Relaxed surfaces of Pt10Zn3Au3 (Pmma)

Miller indices refer to the conventional cell with roughly a = 5.6 Å, b = 3.9 Å, c = 22.4 Å. A slab's termination, or an adsorbate's site, needn't be the most stable one. Unless it was free, the lattice is the bulk crystal's, which may come from another functional.

A (001) slab with H added as an adsorbate (12 Au, 1 H, 40 Pt and 12 Zn atoms), relaxed in RPBE with the first 54 atoms held:
65
Lattice="5.6659 0 0 0 7.8507 0 0 0 37.3527" pbc="T T F"
Au 0.005 0 6.227
Au 2.828 0 6.227
Au 4.249 2.143 7.439
Au 1.416 2.184 7.382
Au 1.416 5.666 7.382
Au 4.249 5.707 7.439
Pt 2.842 0 9.084
Pt 5.656 0 9.084
Pt 2.84 3.925 9.07
Pt 5.659 3.925 9.07
Zn 4.249 1.954 10.418
Zn 4.249 5.896 10.418
Pt 1.416 1.96 10.482
Pt 1.416 5.891 10.482
Pt 2.837 0 11.851
Pt 5.662 0 11.851
Pt 2.836 3.925 11.857
Pt 5.662 3.925 11.857
Zn 1.416 1.968 13.248
Pt 4.249 1.965 13.235
Zn 1.416 5.883 13.248
Pt 4.249 5.885 13.235
Pt 0.001 0 14.625
Pt 2.832 0 14.625
Pt 2.834 3.925 14.638
Pt 5.665 3.925 14.638
Pt 1.416 1.964 16.03
Zn 4.249 1.961 16.033
Pt 1.416 5.887 16.03
Zn 4.249 5.89 16.033
Pt 0.001 0 17.42
Pt 2.832 0 17.42
Pt 2.834 3.925 17.433
Pt 5.665 3.925 17.433
Zn 1.416 1.964 18.82
Pt 4.249 1.961 18.823
Zn 1.416 5.886 18.82
Pt 4.249 5.889 18.823
Pt 0.001 0 20.215
Pt 2.832 0 20.215
Pt 2.834 3.925 20.228
Pt 5.665 3.925 20.228
Pt 1.416 1.96 21.618
Zn 4.249 1.958 21.605
Pt 1.416 5.891 21.618
Zn 4.249 5.893 21.605
Pt 0.003 0 22.995
Pt 2.83 0 22.995
Pt 0.004 3.925 23.001
Pt 2.829 3.925 23.001
Zn 1.416 1.971 24.434
Pt 4.249 1.965 24.371
Zn 1.416 5.88 24.434
Pt 4.249 5.886 24.371
Pt 0.005 0 25.793
Pt 2.828 0 25.793
Pt 0.006 3.925 25.787
Pt 2.827 3.925 25.787
Au 1.416 1.823 27.366
Au 4.249 1.873 27.385
Au 1.416 6.026 27.365
Au 4.249 5.979 27.386
Au 2.843 3.924 28.821
Au 5.656 3.924 28.821
H 1.416 3.943 29.884

A (001) slab with H added as an adsorbate (12 Au, 1 H, 40 Pt and 12 Zn atoms), relaxed in RPBE with the first 54 atoms held:
65
Lattice="5.6659 0 0 0 7.8507 0 0 0 37.3527" pbc="T T F"
Au 0.005 0 6.227
Au 2.828 0 6.227
Au 4.249 2.143 7.439
Au 1.416 2.184 7.382
Au 1.416 5.666 7.382
Au 4.249 5.707 7.439
Pt 2.842 0 9.084
Pt 5.656 0 9.084
Pt 2.84 3.925 9.07
Pt 5.659 3.925 9.07
Zn 4.249 1.954 10.418
Zn 4.249 5.896 10.418
Pt 1.416 1.96 10.482
Pt 1.416 5.891 10.482
Pt 2.837 0 11.851
Pt 5.662 0 11.851
Pt 2.836 3.925 11.857
Pt 5.662 3.925 11.857
Zn 1.416 1.968 13.248
Pt 4.249 1.965 13.235
Zn 1.416 5.883 13.248
Pt 4.249 5.885 13.235
Pt 0.001 0 14.625
Pt 2.832 0 14.625
Pt 2.834 3.925 14.638
Pt 5.665 3.925 14.638
Pt 1.416 1.964 16.03
Zn 4.249 1.961 16.033
Pt 1.416 5.887 16.03
Zn 4.249 5.89 16.033
Pt 0.001 0 17.42
Pt 2.832 0 17.42
Pt 2.834 3.925 17.433
Pt 5.665 3.925 17.433
Zn 1.416 1.964 18.82
Pt 4.249 1.961 18.823
Zn 1.416 5.886 18.82
Pt 4.249 5.889 18.823
Pt 0.001 0 20.215
Pt 2.832 0 20.215
Pt 2.834 3.925 20.228
Pt 5.665 3.925 20.228
Pt 1.416 1.96 21.618
Zn 4.249 1.958 21.605
Pt 1.416 5.891 21.618
Zn 4.249 5.893 21.605
Pt 0.003 0 22.995
Pt 2.83 0 22.995
Pt 0.004 3.925 23.001
Pt 2.829 3.925 23.001
Zn 1.416 1.971 24.434
Pt 4.249 1.965 24.371
Zn 1.416 5.88 24.434
Pt 4.249 5.886 24.371
Pt 2.81 0.007 25.782
Pt 0.026 3.932 25.77
Pt 2.842 3.91 25.779
Pt 5.654 7.845 25.827
Au 1.438 1.86 27.437
Au 1.422 6.009 27.373
Au 4.227 6.019 27.414
H 0.015 0.489 27.464
Au 4.208 1.849 27.463
Au 2.823 3.954 28.716
Au 5.659 3.961 28.718

A (001) slab with H added as an adsorbate (12 Au, 1 H, 40 Pt and 12 Zn atoms), relaxed in RPBE with the first 54 atoms held:
65
Lattice="5.6659 0 0 0 7.8507 0 0 0 37.3527" pbc="T T F"
Au 0.005 0 6.227
Au 2.828 0 6.227
Au 4.249 2.143 7.439
Au 1.416 2.184 7.382
Au 1.416 5.666 7.382
Au 4.249 5.707 7.439
Pt 2.842 0 9.084
Pt 5.656 0 9.084
Pt 2.84 3.925 9.07
Pt 5.659 3.925 9.07
Zn 4.249 1.954 10.418
Zn 4.249 5.896 10.418
Pt 1.416 1.96 10.482
Pt 1.416 5.891 10.482
Pt 2.837 0 11.851
Pt 5.662 0 11.851
Pt 2.836 3.925 11.857
Pt 5.662 3.925 11.857
Zn 1.416 1.968 13.248
Pt 4.249 1.965 13.235
Zn 1.416 5.883 13.248
Pt 4.249 5.885 13.235
Pt 0.001 0 14.625
Pt 2.832 0 14.625
Pt 2.834 3.925 14.638
Pt 5.665 3.925 14.638
Pt 1.416 1.964 16.03
Zn 4.249 1.961 16.033
Pt 1.416 5.887 16.03
Zn 4.249 5.89 16.033
Pt 0.001 0 17.42
Pt 2.832 0 17.42
Pt 2.834 3.925 17.433
Pt 5.665 3.925 17.433
Zn 1.416 1.964 18.82
Pt 4.249 1.961 18.823
Zn 1.416 5.886 18.82
Pt 4.249 5.889 18.823
Pt 0.001 0 20.215
Pt 2.832 0 20.215
Pt 2.834 3.925 20.228
Pt 5.665 3.925 20.228
Pt 1.416 1.96 21.618
Zn 4.249 1.958 21.605
Pt 1.416 5.891 21.618
Zn 4.249 5.893 21.605
Pt 0.003 0 22.995
Pt 2.83 0 22.995
Pt 0.004 3.925 23.001
Pt 2.829 3.925 23.001
Zn 1.416 1.971 24.434
Pt 4.249 1.965 24.371
Zn 1.416 5.88 24.434
Pt 4.249 5.886 24.371
Pt 0.008 -0.001 25.834
Pt 2.828 0 25.777
Pt 0.026 3.926 25.769
Pt 2.836 3.924 25.776
H 0.54 0.032 27.434
Au 1.429 1.842 27.437
Au 4.226 1.828 27.431
Au 1.428 6.008 27.428
Au 4.226 6.026 27.43
Au 2.827 3.928 28.691
Au 5.652 3.929 28.704

A (001) slab with S added as an adsorbate (12 Au, 40 Pt, 1 S and 12 Zn atoms), relaxed in RPBE with the first 54 atoms held:
65
Lattice="5.6659 0 0 0 7.8507 0 0 0 37.3527" pbc="T T F"
Au 0.005 0 6.227
Au 2.828 0 6.227
Au 4.249 2.143 7.439
Au 1.416 2.184 7.382
Au 1.416 5.666 7.382
Au 4.249 5.707 7.439
Pt 2.842 0 9.084
Pt 5.656 0 9.084
Pt 2.84 3.925 9.07
Pt 5.659 3.925 9.07
Zn 4.249 1.954 10.418
Zn 4.249 5.896 10.418
Pt 1.416 1.96 10.482
Pt 1.416 5.891 10.482
Pt 2.837 0 11.851
Pt 5.662 0 11.851
Pt 2.836 3.925 11.857
Pt 5.662 3.925 11.857
Zn 1.416 1.968 13.248
Pt 4.249 1.965 13.235
Zn 1.416 5.883 13.248
Pt 4.249 5.885 13.235
Pt 0.001 0 14.625
Pt 2.832 0 14.625
Pt 2.834 3.925 14.638
Pt 5.665 3.925 14.638
Pt 1.416 1.964 16.03
Zn 4.249 1.961 16.033
Pt 1.416 5.887 16.03
Zn 4.249 5.89 16.033
Pt 0.001 0 17.42
Pt 2.832 0 17.42
Pt 2.834 3.925 17.433
Pt 5.665 3.925 17.433
Zn 1.416 1.964 18.82
Pt 4.249 1.961 18.823
Zn 1.416 5.886 18.82
Pt 4.249 5.889 18.823
Pt 0.001 0 20.215
Pt 2.832 0 20.215
Pt 2.834 3.925 20.228
Pt 5.665 3.925 20.228
Pt 1.416 1.96 21.618
Zn 4.249 1.958 21.605
Pt 1.416 5.891 21.618
Zn 4.249 5.893 21.605
Pt 0.003 0 22.995
Pt 2.83 0 22.995
Pt 0.004 3.925 23.001
Pt 2.829 3.925 23.001
Zn 1.416 1.971 24.434
Pt 4.249 1.965 24.371
Zn 1.416 5.88 24.434
Pt 4.249 5.886 24.371
Pt 0 3.915 25.782
Pt 2.833 3.915 25.782
Pt 2.837 7.833 25.78
Pt 5.662 7.833 25.78
Au 1.416 1.857 27.243
Au 1.416 5.929 27.347
Au 4.249 5.997 27.4
Au 4.249 0.893 28.107
Au 0.033 3.885 28.714
Au 2.8 3.885 28.714
S 4.249 2.417 29.923

A (001) slab with S added as an adsorbate (12 Au, 40 Pt, 1 S and 12 Zn atoms), relaxed in RPBE with the first 54 atoms held:
65
Lattice="5.6659 0 0 0 7.8507 0 0 0 37.3527" pbc="T T F"
Au 0.005 0 6.227
Au 2.828 0 6.227
Au 4.249 2.143 7.439
Au 1.416 2.184 7.382
Au 1.416 5.666 7.382
Au 4.249 5.707 7.439
Pt 2.842 0 9.084
Pt 5.656 0 9.084
Pt 2.84 3.925 9.07
Pt 5.659 3.925 9.07
Zn 4.249 1.954 10.418
Zn 4.249 5.896 10.418
Pt 1.416 1.96 10.482
Pt 1.416 5.891 10.482
Pt 2.837 0 11.851
Pt 5.662 0 11.851
Pt 2.836 3.925 11.857
Pt 5.662 3.925 11.857
Zn 1.416 1.968 13.248
Pt 4.249 1.965 13.235
Zn 1.416 5.883 13.248
Pt 4.249 5.885 13.235
Pt 0.001 0 14.625
Pt 2.832 0 14.625
Pt 2.834 3.925 14.638
Pt 5.665 3.925 14.638
Pt 1.416 1.964 16.03
Zn 4.249 1.961 16.033
Pt 1.416 5.887 16.03
Zn 4.249 5.89 16.033
Pt 0.001 0 17.42
Pt 2.832 0 17.42
Pt 2.834 3.925 17.433
Pt 5.665 3.925 17.433
Zn 1.416 1.964 18.82
Pt 4.249 1.961 18.823
Zn 1.416 5.886 18.82
Pt 4.249 5.889 18.823
Pt 0.001 0 20.215
Pt 2.832 0 20.215
Pt 2.834 3.925 20.228
Pt 5.665 3.925 20.228
Pt 1.416 1.96 21.618
Zn 4.249 1.958 21.605
Pt 1.416 5.891 21.618
Zn 4.249 5.893 21.605
Pt 0.003 0 22.995
Pt 2.83 0 22.995
Pt 0.004 3.925 23.001
Pt 2.829 3.925 23.001
Zn 1.416 1.971 24.434
Pt 4.249 1.965 24.371
Zn 1.416 5.88 24.434
Pt 4.249 5.886 24.371
Pt 2.804 0 25.774
Pt 5.664 0 25.783
Pt 0.066 3.925 25.756
Pt 2.865 3.925 25.834
Au 1.403 1.92 27.377
Au 4.158 1.958 27.407
Au 1.403 5.93 27.377
Au 4.158 5.893 27.407
S 5.508 0 28.227
Au 5.629 3.925 28.831
Au 2.766 3.925 28.892

A (001) slab (12 Au, 40 Pt and 12 Zn atoms), relaxed in RPBE with the first 54 atoms held:
64
Lattice="5.6659 0 0 0 7.8507 0 0 0 37.3527" pbc="T T F"
Au 0.005 0 6.227
Au 2.828 0 6.227
Au 4.249 2.143 7.439
Au 1.416 2.184 7.382
Au 1.416 5.666 7.382
Au 4.249 5.707 7.439
Pt 2.842 0 9.084
Pt 5.656 0 9.084
Pt 2.84 3.925 9.07
Pt 5.659 3.925 9.07
Zn 4.249 1.954 10.418
Zn 4.249 5.896 10.418
Pt 1.416 1.96 10.482
Pt 1.416 5.891 10.482
Pt 2.837 0 11.851
Pt 5.662 0 11.851
Pt 2.836 3.925 11.857
Pt 5.662 3.925 11.857
Zn 1.416 1.968 13.248
Pt 4.249 1.965 13.235
Zn 1.416 5.883 13.248
Pt 4.249 5.885 13.235
Pt 0.001 0 14.625
Pt 2.832 0 14.625
Pt 2.834 3.925 14.638
Pt 5.665 3.925 14.638
Pt 1.416 1.964 16.03
Zn 4.249 1.961 16.033
Pt 1.416 5.887 16.03
Zn 4.249 5.89 16.033
Pt 0.001 0 17.42
Pt 2.832 0 17.42
Pt 2.834 3.925 17.433
Pt 5.665 3.925 17.433
Zn 1.416 1.964 18.82
Pt 4.249 1.961 18.823
Zn 1.416 5.886 18.82
Pt 4.249 5.889 18.823
Pt 0.001 0 20.215
Pt 2.832 0 20.215
Pt 2.834 3.925 20.228
Pt 5.665 3.925 20.228
Pt 1.416 1.96 21.618
Zn 4.249 1.958 21.605
Pt 1.416 5.891 21.618
Zn 4.249 5.893 21.605
Pt 0.003 0 22.995
Pt 2.83 0 22.995
Pt 0.004 3.925 23.001
Pt 2.829 3.925 23.001
Zn 1.416 1.971 24.434
Pt 4.249 1.965 24.371
Zn 1.416 5.88 24.434
Pt 4.249 5.886 24.371
Pt 0.007 -0.001 25.78
Pt 2.826 -0.001 25.78
Pt 0.011 3.924 25.768
Pt 2.822 3.924 25.768
Au 1.416 1.768 27.421
Au 1.416 6.074 27.416
Au 4.249 1.725 27.482
Au 4.249 6.113 27.472
Au 2.839 3.92 28.612
Au 5.66 3.92 28.612
